Relaxed structures: Im-3m Na(100) on P-6m2 MoP(10-11)

4 cells of Na(100) on 5 of MoP(10-11), with [010] along [10-1-2]; the film is strained by +1.2% and −3.5% in the plane and +1.8% along its normal. The learned potential PET-MAD placed the film on the substrate, for up to three pairs of terminations. DFT then relaxed up to 6 Å on each side of the interface, with the rest of the substrate held and the rest of the film rigid, and the same atoms of each slab alone.

The interface (Mo30Na24P30), relaxed in r2SCAN+rVV10:
84
Lattice="0 8.4695 0 -8.073 4.2347 0 0 0 38.4" pbc="T T F"
P -0.002 1.174 7.615
P -4.846 5.409 7.615
P -1.617 5.409 7.615
P -6.461 9.643 7.615
P -3.232 9.643 7.615
Mo -6.46 3.618 8.125
Mo -3.231 3.618 8.125
Mo -0.002 3.618 8.125
Mo -4.846 7.853 8.125
Mo -1.617 7.853 8.125
P -4.847 2.971 9.755
P -1.617 2.971 9.755
P -6.461 7.205 9.755
P -3.232 7.205 9.755
P -0.003 7.205 9.755
Mo -0.002 1.138 10.116
Mo -4.846 5.373 10.116
Mo -1.617 5.373 10.116
Mo -6.46 9.608 10.116
Mo -3.231 9.608 10.116
P -6.461 4.771 11.847
P -3.232 4.771 11.847
P -0.003 4.771 11.847
P -4.847 9.005 11.847
P -1.617 9.005 11.847
Mo -4.845 2.959 12.205
Mo -1.616 2.959 12.205
Mo -6.46 7.194 12.205
Mo -3.23 7.194 12.205
Mo -0.001 7.194 12.205
P -3.232 2.363 13.963
P -0.005 2.365 13.964
P -4.848 6.599 13.96
P -1.618 6.599 13.965
P -6.464 10.832 13.963
Mo -6.463 4.788 14.281
Mo -3.234 4.788 14.282
Mo -0.004 4.787 14.285
Mo -4.848 9.022 14.286
Mo -1.62 9.021 14.284
P -4.848 4.16 16.014
P -1.621 4.171 16.03
P -6.461 8.406 16.032
P -3.236 8.406 16.03
P -0.002 8.404 16.026
Mo -3.224 2.373 16.388
Mo 0 2.376 16.39
Mo -4.844 6.603 16.387
Mo -1.615 6.611 16.392
Mo -6.464 10.842 16.389
P -1.612 1.717 18.337
Mo -4.839 4.121 18.316
Mo -1.633 4.15 18.341
P 0 5.952 18.342
Mo -6.435 8.379 18.344
Mo -3.252 8.379 18.34
Mo -8.055 12.62 18.333
P -6.418 5.954 18.351
P -3.267 5.956 18.36
P -4.844 10.182 18.433
Na -7.939 6.648 20.532
Na -1.74 6.706 20.531
Na -3.086 2.463 20.626
Na -6.595 10.968 20.623
Na -4.801 5.226 21.242
Na -4.86 8.365 21.369
Na -0.76 4.529 22.786
Na -0.812 8.759 22.859
Na -3.066 2.447 24.331
Na -6.583 10.892 24.338
Na -3.023 6.636 24.386
Na -6.617 6.656 24.384
Na -4.821 4.547 26.627
Na -0.785 4.547 26.627
Na -4.821 8.781 26.627
Na -0.785 8.781 26.627
Na -2.805 2.43 28.727
Na -6.841 6.664 28.727
Na -2.805 6.664 28.727
Na -6.841 10.899 28.727
Na -4.821 4.548 30.929
Na -0.784 4.548 30.929
Na -4.821 8.783 30.929
Na -0.784 8.783 30.929

The strained slab of Im-3m Na(100) alone (Na24), relaxed in r2SCAN+rVV10:
24
Lattice="0 8.4695 0 -8.073 4.2347 0 0 0 24" pbc="T T F"
Na -2.79 2.406 6.647
Na -6.831 6.645 6.646
Na -2.793 6.644 6.648
Na -6.837 10.87 6.659
Na -4.822 4.52 8.841
Na -4.808 8.758 8.841
Na -0.789 4.516 8.854
Na -0.781 8.767 8.855
Na -6.832 6.647 10.946
Na -2.805 6.642 10.945
Na -6.838 10.871 10.943
Na -2.809 2.408 10.953
Na -4.821 4.527 13.051
Na -0.785 4.527 13.051
Na -4.821 8.761 13.051
Na -0.785 8.761 13.051
Na -2.805 2.41 15.152
Na -6.842 6.644 15.152
Na -2.805 6.644 15.152
Na -6.842 10.879 15.152
Na -4.821 4.528 17.354
Na -0.784 4.528 17.354
Na -4.821 8.763 17.354
Na -0.784 8.763 17.354
